Relaxed structures from a DFT study of HfF4 (C2/c)

They can include metastable forms and reference structures, such as a clean host or a free molecule. Learned potentials proposed many of the starting structures, and made any amorphous part.

A crystal (HfF4), relaxed in rev-vdW-DF2:
{"group": "C2/c", "cell": {"a": 11.814, "b": 9.956, "c": 7.72, "beta": 126.11}, "sites": [["F", "4c", 0.25, 0.25, 0], ["F", "4e", 0, 0.3929, 0.75], ["F", "8f", 0.1093, 0.292, 0.5756], ["F", "8f", 0.117, 0.0535, 0.4552], ["F", "8f", 0.1187, 0.3792, 0.2832], ["F", "8f", 0.1231, 0.1535, 0.1496], ["F", "8f", 0.2118, 0.4704, 0.1064], ["Hf", "4e", 0, 0.214, 0.25], ["Hf", "8f", 0.2054, 0.4287, 0.8332]]}
